Relaxed structures from a DFT study of Ag on Ru's site at the prismatic ⟨a⟩ edge dislocation in Ru (P63/mmc)

They can include metastable forms and reference structures, such as a clean host or a free molecule. Learned potentials proposed many of the starting structures, and made any amorphous part.

The host alone in the dipole's cell (Ru648), relaxed in PBEsol:
648
Lattice="36.5623 0 0 1.2785 27.9945 0 0 0 8.4954" pbc="T T T"
Ru 24.765 1.202 0.001
Ru 27.54 1.221 0.001
Ru 21.99 1.262 0.001
Ru 30.334 1.317 0.001
Ru 19.19 1.385 0.001
Ru 33.139 1.44 0.001
Ru 16.395 1.511 0.001
Ru 13.589 1.647 0.001
Ru 35.95 1.571 0.001
Ru 2.203 1.706 0.001
Ru 5.069 1.844 0.001
Ru 10.767 1.772 0.001
Ru 7.897 1.909 0.001
Ru 26.142 3.534 0.001
Ru 20.654 3.629 0.001
Ru 23.401 3.554 0.001
Ru 28.888 3.576 0.001
Ru 17.89 3.741 0.001
Ru 31.65 3.666 0.001
Ru 34.426 3.784 0.001
Ru 0.657 3.914 0.001
Ru 15.121 3.864 0.001
Ru 12.312 3.998 0.001
Ru 3.474 4.056 0.001
Ru 9.509 4.143 0.001
Ru 6.395 4.242 0.001
Ru 22.066 5.915 0.001
Ru 24.777 5.869 0.001
Ru 27.488 5.876 0.001
Ru 30.207 5.932 0.001
Ru 19.352 6 0.001
Ru 32.933 6.026 0.001
Ru 16.627 6.112 0.001
Ru 35.669 6.143 0.001
Ru 13.882 6.231 0.001
Ru 1.887 6.271 0.001
Ru 4.671 6.439 0
Ru 8.126 6.424 0.002
Ru 11.076 6.373 0.001
Ru 23.445 8.224 0.001
Ru 26.122 8.202 0.002
Ru 28.802 8.229 0.001
Ru 20.774 8.295 0.001
Ru 31.477 8.304 0.001
Ru 18.115 8.397 0.001
Ru 34.137 8.417 0.001
Ru 15.479 8.521 0.001
Ru 36.764 8.554 0.001
Ru 2.775 8.739 0.001
Ru 12.884 8.674 0.001
Ru 5.314 8.927 0
Ru 10.343 8.872 0.001
Ru 7.816 8.973 0
Ru 24.788 10.545 0.002
Ru 27.44 10.544 0.001
Ru 22.142 10.601 0.001
Ru 30.089 10.6 0.002
Ru 19.509 10.702 0.001
Ru 32.725 10.705 0.001
Ru 16.89 10.828 0.001
Ru 35.343 10.842 0.001
Ru 1.378 11.002 0.001
Ru 14.286 10.967 0.001
Ru 3.963 11.15 0
Ru 11.698 11.111 0
Ru 9.12 11.232 0
Ru 6.54 11.268 0
Ru 23.479 12.915 0.002
Ru 26.106 12.871 0.002
Ru 28.739 12.902 0.002
Ru 20.863 13.015 0.002
Ru 31.357 13.002 0.001
Ru 18.256 13.143 0.001
Ru 33.964 13.14 0.001
Ru 15.657 13.281 0.001
Ru 36.562 13.297 0.001
Ru 2.6 13.446 0.001
Ru 13.059 13.422 0.001
Ru 10.453 13.534 0
Ru 5.21 13.555 0
Ru 7.834 13.588 0
Ru 24.801 15.219 0.002
Ru 27.407 15.195 0.002
Ru 22.201 15.317 0.001
Ru 30.01 15.295 0.002
Ru 32.605 15.429 0.001
Ru 19.609 15.453 0.001
Ru 17.011 15.596 0.001
Ru 35.2 15.59 0.001
Ru 1.245 15.732 0.001
Ru 14.404 15.726 0.001
Ru 3.868 15.843 0.001
Ru 11.784 15.833 0.001
Ru 6.507 15.902 0
Ru 9.151 15.897 0
Ru 26.113 17.501 0.002
Ru 23.556 17.62 0.002
Ru 28.656 17.57 0.002
Ru 31.23 17.733 0.002
Ru 20.979 17.775 0.001
Ru 18.385 17.91 0.001
Ru 33.817 17.889 0.001
Ru 15.768 18.034 0.001
Ru 36.43 18.025 0.001
Ru 2.504 18.14 0.001
Ru 13.134 18.141 0.001
Ru 5.159 18.216 0.001
Ru 7.822 18.242 0
Ru 10.484 18.216 0.001
Ru 24.909 19.923 0.001
Ru 22.401 20.034 0.002
Ru 27.337 19.977 0.003
Ru 29.827 19.96 0.001
Ru 19.824 20.199 0.001
Ru 32.366 20.16 0.001
Ru 17.189 20.329 0.001
Ru 34.991 20.304 0.001
Ru 1.092 20.422 0.001
Ru 14.524 20.439 0.001
Ru 3.777 20.513 0.001
Ru 11.845 20.523 0.001
Ru 6.468 20.566 0.001
Ru 9.158 20.57 0.001
Ru 24.337 22.386 0.001
Ru 27.632 22.355 0.001
Ru 30.596 22.431 0.001
Ru 21.509 22.468 0.001
Ru 18.721 22.591 0.001
Ru 33.399 22.553 0.001
Ru 15.981 22.707 0.001
Ru 36.162 22.676 0.001
Ru 2.343 22.785 0.001
Ru 13.249 22.812 0.001
Ru 5.077 22.868 0.001
Ru 7.804 22.904 0.001
Ru 10.525 22.883 0.001
Ru 26.01 24.478 0.002
Ru 28.972 24.6 0.001
Ru 23.066 24.68 0.001
Ru 20.261 24.808 0.001
Ru 31.833 24.756 0.001
Ru 17.467 24.945 0.001
Ru 34.642 24.893 0.001
Ru 37.431 25.021 0.001
Ru 3.651 25.135 0.001
Ru 14.693 25.067 0.001
Ru 6.417 25.215 0.001
Ru 9.17 25.228 0.001
Ru 11.924 25.175 0.001
Ru 24.633 26.892 0.001
Ru 27.443 26.863 0.001
Ru 21.782 27.03 0.001
Ru 30.281 26.961 0.001
Ru 33.113 27.097 0.001
Ru 18.982 27.156 0.001
Ru 35.923 27.228 0.001
Ru 16.176 27.291 0.001
Ru 2.174 27.36 0.001
Ru 13.379 27.417 0.001
Ru 4.981 27.483 0.001
Ru 10.568 27.533 0.001
Ru 7.786 27.562 0.001
Ru 26.153 0.435 2.125
Ru 23.372 0.461 2.125
Ru 28.958 0.516 2.125
Ru 20.56 0.578 2.125
Ru 31.766 0.639 2.125
Ru 17.763 0.703 2.125
Ru 14.957 0.839 2.125
Ru 34.579 0.771 2.125
Ru 0.827 0.902 2.125
Ru 3.659 1.037 2.124
Ru 12.157 0.965 2.125
Ru 6.496 1.134 2.124
Ru 9.307 1.102 2.125
Ru 22.015 2.82 2.125
Ru 24.768 2.768 2.125
Ru 27.522 2.782 2.125
Ru 19.245 2.928 2.125
Ru 30.288 2.863 2.125
Ru 33.07 2.978 2.125
Ru 16.472 3.05 2.125
Ru 35.86 3.106 2.125
Ru 2.108 3.243 2.125
Ru 13.678 3.187 2.125
Ru 10.872 3.315 2.124
Ru 4.968 3.399 2.125
Ru 7.934 3.515 2.124
Ru 23.413 5.112 2.125
Ru 26.134 5.093 2.125
Ru 28.861 5.13 2.125
Ru 20.689 5.183 2.125
Ru 31.596 5.213 2.125
Ru 17.957 5.288 2.125
Ru 34.339 5.322 2.125
Ru 0.541 5.446 2.124
Ru 15.217 5.404 2.125
Ru 12.43 5.527 2.125
Ru 3.346 5.568 2.125
Ru 6.318 5.638 2.125
Ru 9.602 5.611 2.124
Ru 24.78 7.427 2.125
Ru 27.47 7.432 2.125
Ru 22.093 7.472 2.125
Ru 30.161 7.484 2.125
Ru 19.414 7.556 2.125
Ru 32.845 7.577 2.125
Ru 16.748 7.666 2.125
Ru 35.508 7.695 2.125
Ru 1.57 7.84 2.125
Ru 14.112 7.795 2.125
Ru 4.108 8.04 2.125
Ru 6.596 8.019 2.122
Ru 11.534 7.96 2.124
Ru 9.025 8.075 2.124
Ru 23.453 9.779 2.125
Ru 26.115 9.755 2.125
Ru 28.779 9.782 2.125
Ru 20.803 9.854 2.125
Ru 31.433 9.858 2.125
Ru 18.169 9.961 2.125
Ru 34.069 9.974 2.125
Ru 15.552 10.085 2.124
Ru 36.682 10.11 2.125
Ru 12.957 10.219 2.124
Ru 2.706 10.267 2.124
Ru 5.28 10.43 2.124
Ru 10.38 10.374 2.124
Ru 7.822 10.495 2.124
Ru 24.786 12.099 2.125
Ru 27.43 12.095 2.126
Ru 22.152 12.162 2.125
Ru 30.068 12.155 2.125
Ru 19.533 12.269 2.125
Ru 32.691 12.267 2.125
Ru 16.925 12.399 2.125
Ru 35.298 12.409 2.125
Ru 14.327 12.541 2.125
Ru 1.331 12.571 2.124
Ru 3.926 12.704 2.124
Ru 11.735 12.678 2.124
Ru 6.529 12.803 2.124
Ru 9.135 12.777 2.124
Ru 26.103 14.409 2.126
Ru 28.726 14.444 2.126
Ru 23.483 14.461 2.125
Ru 20.877 14.572 2.125
Ru 31.336 14.553 2.125
Ru 18.279 14.713 2.125
Ru 33.936 14.703 2.125
Ru 15.68 14.851 2.125
Ru 36.534 14.859 2.125
Ru 2.58 14.997 2.124
Ru 13.073 14.98 2.124
Ru 5.198 15.096 2.124
Ru 7.83 15.126 2.124
Ru 10.458 15.08 2.124
Ru 27.396 16.73 2.126
Ru 24.816 16.764 2.125
Ru 29.972 16.85 2.126
Ru 22.237 16.884 2.125
Ru 19.65 17.027 2.125
Ru 32.558 16.997 2.125
Ru 17.047 17.167 2.125
Ru 35.156 17.157 2.125
Ru 1.211 17.294 2.124
Ru 14.428 17.293 2.124
Ru 3.848 17.399 2.124
Ru 11.795 17.395 2.124
Ru 6.497 17.453 2.124
Ru 9.149 17.451 2.124
Ru 26.119 19.023 2.126
Ru 23.592 19.122 2.125
Ru 28.621 19.072 2.126
Ru 21.052 19.32 2.125
Ru 31.161 19.262 2.125
Ru 33.734 19.445 2.125
Ru 18.457 19.473 2.125
Ru 15.822 19.598 2.125
Ru 36.362 19.582 2.125
Ru 2.461 19.694 2.124
Ru 13.163 19.7 2.124
Ru 5.136 19.768 2.124
Ru 7.815 19.795 2.124
Ru 10.492 19.772 2.124
Ru 22.864 21.621 2.125
Ru 25.816 21.574 2.123
Ru 29.276 21.558 2.126
Ru 32.054 21.729 2.125
Ru 20.056 21.764 2.125
Ru 17.311 21.883 2.125
Ru 34.832 21.856 2.125
Ru 1.006 21.972 2.125
Ru 14.586 21.995 2.124
Ru 3.731 22.066 2.124
Ru 6.45 22.121 2.124
Ru 9.161 22.127 2.124
Ru 11.872 22.08 2.124
Ru 27.55 23.753 2.124
Ru 24.43 23.852 2.124
Ru 30.466 23.944 2.125
Ru 21.626 23.996 2.125
Ru 18.818 24.13 2.125
Ru 33.284 24.086 2.125
Ru 36.075 24.215 2.125
Ru 2.289 24.332 2.124
Ru 16.049 24.254 2.125
Ru 5.051 24.422 2.124
Ru 10.537 24.442 2.125
Ru 13.285 24.366 2.124
Ru 7.797 24.463 2.124
Ru 26.044 26.085 2.125
Ru 23.173 26.223 2.125
Ru 28.871 26.154 2.125
Ru 20.35 26.348 2.125
Ru 31.737 26.293 2.125
Ru 34.552 26.428 2.125
Ru 17.543 26.484 2.125
Ru 14.749 26.61 2.124
Ru 37.363 26.559 2.125
Ru 3.606 26.682 2.125
Ru 11.949 26.733 2.125
Ru 6.399 26.777 2.125
Ru 9.174 26.794 2.124
Ru 24.765 1.202 4.249
Ru 27.54 1.221 4.249
Ru 21.99 1.262 4.249
Ru 30.334 1.317 4.249
Ru 19.19 1.385 4.249
Ru 33.139 1.44 4.249
Ru 16.395 1.511 4.249
Ru 13.589 1.647 4.249
Ru 35.95 1.571 4.249
Ru 2.203 1.706 4.248
Ru 5.069 1.844 4.248
Ru 10.767 1.772 4.249
Ru 7.897 1.909 4.248
Ru 26.142 3.534 4.249
Ru 20.654 3.629 4.249
Ru 23.401 3.554 4.249
Ru 28.888 3.576 4.249
Ru 17.89 3.741 4.249
Ru 31.65 3.666 4.249
Ru 34.426 3.784 4.249
Ru 0.657 3.914 4.248
Ru 15.121 3.864 4.249
Ru 12.312 3.998 4.249
Ru 3.474 4.056 4.248
Ru 9.509 4.143 4.249
Ru 6.395 4.242 4.249
Ru 22.066 5.915 4.249
Ru 24.777 5.869 4.249
Ru 27.488 5.876 4.249
Ru 30.207 5.932 4.249
Ru 19.352 6 4.249
Ru 32.933 6.026 4.249
Ru 16.627 6.112 4.249
Ru 35.669 6.143 4.249
Ru 13.882 6.231 4.248
Ru 1.887 6.271 4.248
Ru 4.671 6.439 4.248
Ru 8.126 6.424 4.25
Ru 11.076 6.373 4.249
Ru 23.445 8.224 4.249
Ru 26.122 8.202 4.249
Ru 28.802 8.229 4.249
Ru 20.774 8.295 4.249
Ru 31.477 8.304 4.249
Ru 18.115 8.397 4.249
Ru 34.137 8.417 4.249
Ru 15.479 8.521 4.248
Ru 36.764 8.554 4.248
Ru 2.775 8.739 4.248
Ru 12.884 8.674 4.248
Ru 5.314 8.927 4.248
Ru 10.343 8.872 4.249
Ru 7.816 8.973 4.247
Ru 24.788 10.545 4.249
Ru 27.44 10.544 4.249
Ru 22.142 10.601 4.249
Ru 30.089 10.6 4.249
Ru 19.509 10.702 4.249
Ru 32.725 10.705 4.249
Ru 16.89 10.828 4.249
Ru 35.343 10.842 4.248
Ru 1.378 11.002 4.248
Ru 14.286 10.967 4.248
Ru 3.963 11.15 4.248
Ru 11.698 11.111 4.248
Ru 9.12 11.232 4.248
Ru 6.54 11.268 4.248
Ru 23.479 12.915 4.249
Ru 26.106 12.871 4.249
Ru 28.739 12.902 4.249
Ru 20.863 13.015 4.249
Ru 31.357 13.002 4.249
Ru 18.256 13.143 4.249
Ru 33.964 13.14 4.249
Ru 15.657 13.281 4.248
Ru 36.562 13.297 4.248
Ru 2.6 13.446 4.248
Ru 13.059 13.422 4.248
Ru 10.453 13.534 4.248
Ru 5.21 13.555 4.248
Ru 7.834 13.588 4.248
Ru 24.801 15.219 4.25
Ru 27.407 15.195 4.249
Ru 22.201 15.317 4.249
Ru 30.01 15.295 4.249
Ru 32.605 15.429 4.249
Ru 19.609 15.453 4.249
Ru 17.011 15.596 4.248
Ru 35.2 15.59 4.249
Ru 1.245 15.732 4.248
Ru 14.404 15.726 4.248
Ru 3.868 15.843 4.248
Ru 11.784 15.833 4.248
Ru 6.507 15.902 4.248
Ru 9.151 15.897 4.248
Ru 26.113 17.501 4.25
Ru 23.556 17.62 4.249
Ru 28.656 17.57 4.25
Ru 31.23 17.733 4.249
Ru 20.979 17.775 4.249
Ru 18.385 17.91 4.249
Ru 33.817 17.889 4.249
Ru 15.768 18.034 4.249
Ru 36.43 18.025 4.248
Ru 2.504 18.14 4.248
Ru 13.134 18.141 4.248
Ru 5.159 18.216 4.248
Ru 7.822 18.242 4.248
Ru 10.484 18.216 4.248
Ru 24.909 19.923 4.249
Ru 22.401 20.034 4.249
Ru 29.827 19.96 4.249
Ru 19.824 20.199 4.249
Ru 32.366 20.16 4.249
Ru 17.189 20.329 4.249
Ru 34.991 20.304 4.249
Ru 1.092 20.422 4.249
Ru 14.524 20.439 4.248
Ru 3.777 20.513 4.248
Ru 11.845 20.523 4.248
Ru 6.468 20.566 4.248
Ru 9.158 20.57 4.248
Ru 24.338 22.386 4.249
Ru 27.632 22.355 4.248
Ru 30.596 22.431 4.248
Ru 21.509 22.468 4.249
Ru 18.721 22.591 4.249
Ru 33.399 22.553 4.249
Ru 15.981 22.707 4.249
Ru 36.162 22.676 4.249
Ru 2.343 22.785 4.249
Ru 13.249 22.812 4.248
Ru 5.077 22.868 4.248
Ru 7.804 22.904 4.248
Ru 10.525 22.883 4.248
Ru 26.01 24.478 4.25
Ru 28.972 24.6 4.249
Ru 23.066 24.68 4.249
Ru 20.261 24.808 4.248
Ru 31.833 24.756 4.249
Ru 17.467 24.945 4.248
Ru 34.642 24.893 4.249
Ru 37.431 25.021 4.249
Ru 3.651 25.135 4.248
Ru 14.693 25.067 4.249
Ru 6.417 25.215 4.248
Ru 9.17 25.228 4.248
Ru 11.924 25.175 4.248
Ru 24.633 26.892 4.249
Ru 27.443 26.863 4.249
Ru 21.782 27.03 4.249
Ru 30.281 26.961 4.249
Ru 33.113 27.097 4.249
Ru 18.982 27.156 4.249
Ru 35.923 27.228 4.249
Ru 16.176 27.291 4.249
Ru 2.174 27.36 4.249
Ru 13.379 27.417 4.249
Ru 4.981 27.483 4.248
Ru 10.568 27.533 4.248
Ru 7.786 27.562 4.248
Ru 27.337 19.977 4.251
Ru 26.153 0.435 6.373
Ru 23.372 0.461 6.373
Ru 28.958 0.516 6.373
Ru 20.56 0.578 6.373
Ru 31.766 0.639 6.372
Ru 17.763 0.703 6.372
Ru 14.957 0.839 6.372
Ru 34.579 0.771 6.372
Ru 0.827 0.902 6.372
Ru 3.659 1.037 6.372
Ru 12.157 0.965 6.372
Ru 6.496 1.134 6.372
Ru 9.307 1.102 6.372
Ru 22.015 2.82 6.373
Ru 24.768 2.768 6.373
Ru 27.522 2.782 6.373
Ru 19.245 2.928 6.373
Ru 30.288 2.863 6.373
Ru 33.07 2.978 6.372
Ru 16.472 3.05 6.373
Ru 35.86 3.106 6.372
Ru 2.108 3.243 6.372
Ru 13.678 3.187 6.373
Ru 10.872 3.315 6.372
Ru 4.968 3.399 6.372
Ru 7.934 3.515 6.372
Ru 23.413 5.112 6.373
Ru 26.134 5.093 6.373
Ru 28.861 5.13 6.373
Ru 20.689 5.183 6.373
Ru 31.596 5.213 6.373
Ru 17.957 5.288 6.373
Ru 34.339 5.322 6.372
Ru 0.541 5.446 6.372
Ru 15.217 5.404 6.373
Ru 12.43 5.527 6.373
Ru 3.346 5.568 6.373
Ru 6.318 5.638 6.373
Ru 9.602 5.611 6.372
Ru 24.78 7.427 6.373
Ru 27.47 7.432 6.373
Ru 22.093 7.472 6.373
Ru 30.161 7.484 6.373
Ru 19.414 7.556 6.373
Ru 32.845 7.577 6.372
Ru 16.748 7.666 6.373
Ru 35.508 7.695 6.372
Ru 1.57 7.84 6.372
Ru 14.112 7.795 6.372
Ru 4.108 8.04 6.373
Ru 6.596 8.019 6.37
Ru 11.534 7.96 6.372
Ru 9.025 8.075 6.372
Ru 23.453 9.779 6.373
Ru 26.115 9.755 6.373
Ru 28.779 9.782 6.373
Ru 20.803 9.854 6.373
Ru 31.433 9.858 6.373
Ru 18.169 9.961 6.373
Ru 34.069 9.974 6.373
Ru 15.552 10.085 6.372
Ru 36.682 10.11 6.372
Ru 12.957 10.219 6.372
Ru 2.706 10.267 6.372
Ru 5.28 10.43 6.371
Ru 10.38 10.374 6.372
Ru 7.822 10.495 6.371
Ru 24.786 12.099 6.373
Ru 27.43 12.095 6.373
Ru 22.152 12.162 6.373
Ru 30.068 12.155 6.373
Ru 19.533 12.269 6.373
Ru 32.691 12.267 6.373
Ru 16.925 12.399 6.373
Ru 35.298 12.409 6.372
Ru 14.327 12.541 6.372
Ru 1.331 12.571 6.372
Ru 3.926 12.704 6.372
Ru 11.735 12.678 6.372
Ru 6.529 12.803 6.372
Ru 9.135 12.777 6.372
Ru 26.103 14.409 6.373
Ru 28.726 14.444 6.373
Ru 23.483 14.461 6.373
Ru 20.877 14.572 6.373
Ru 31.336 14.553 6.373
Ru 18.279 14.713 6.373
Ru 33.936 14.703 6.373
Ru 15.68 14.851 6.372
Ru 36.534 14.859 6.372
Ru 2.58 14.997 6.372
Ru 13.073 14.98 6.372
Ru 5.198 15.096 6.372
Ru 7.83 15.126 6.372
Ru 10.458 15.08 6.372
Ru 27.396 16.73 6.373
Ru 24.816 16.764 6.373
Ru 29.972 16.85 6.373
Ru 22.237 16.884 6.373
Ru 19.65 17.027 6.373
Ru 32.558 16.997 6.373
Ru 17.047 17.167 6.373
Ru 35.156 17.157 6.373
Ru 1.211 17.294 6.372
Ru 14.428 17.293 6.372
Ru 3.848 17.399 6.372
Ru 11.795 17.395 6.372
Ru 6.497 17.453 6.372
Ru 9.149 17.451 6.372
Ru 26.119 19.023 6.374
Ru 23.592 19.122 6.373
Ru 28.621 19.072 6.373
Ru 21.052 19.32 6.373
Ru 31.161 19.262 6.373
Ru 33.734 19.445 6.373
Ru 18.457 19.473 6.373
Ru 15.822 19.598 6.372
Ru 36.362 19.582 6.373
Ru 2.461 19.694 6.372
Ru 13.163 19.7 6.372
Ru 5.136 19.768 6.372
Ru 7.815 19.795 6.372
Ru 10.492 19.772 6.372
Ru 22.864 21.621 6.372
Ru 25.816 21.574 6.371
Ru 29.276 21.558 6.373
Ru 32.054 21.729 6.373
Ru 20.056 21.764 6.373
Ru 17.311 21.883 6.372
Ru 34.832 21.856 6.373
Ru 1.006 21.972 6.372
Ru 14.586 21.995 6.372
Ru 3.731 22.066 6.372
Ru 6.45 22.121 6.372
Ru 9.161 22.127 6.372
Ru 11.872 22.08 6.372
Ru 27.55 23.753 6.372
Ru 24.43 23.852 6.372
Ru 30.466 23.944 6.373
Ru 21.626 23.996 6.372
Ru 18.818 24.13 6.372
Ru 33.284 24.086 6.373
Ru 36.075 24.215 6.372
Ru 2.289 24.332 6.372
Ru 16.049 24.254 6.372
Ru 5.051 24.422 6.372
Ru 10.537 24.442 6.372
Ru 13.285 24.366 6.372
Ru 7.797 24.463 6.372
Ru 26.044 26.085 6.373
Ru 23.173 26.223 6.372
Ru 28.871 26.154 6.373
Ru 20.35 26.348 6.372
Ru 31.737 26.293 6.373
Ru 34.552 26.428 6.373
Ru 17.543 26.484 6.372
Ru 14.749 26.61 6.372
Ru 37.363 26.559 6.372
Ru 3.606 26.682 6.372
Ru 11.949 26.733 6.372
Ru 6.399 26.777 6.372
Ru 9.174 26.794 6.372
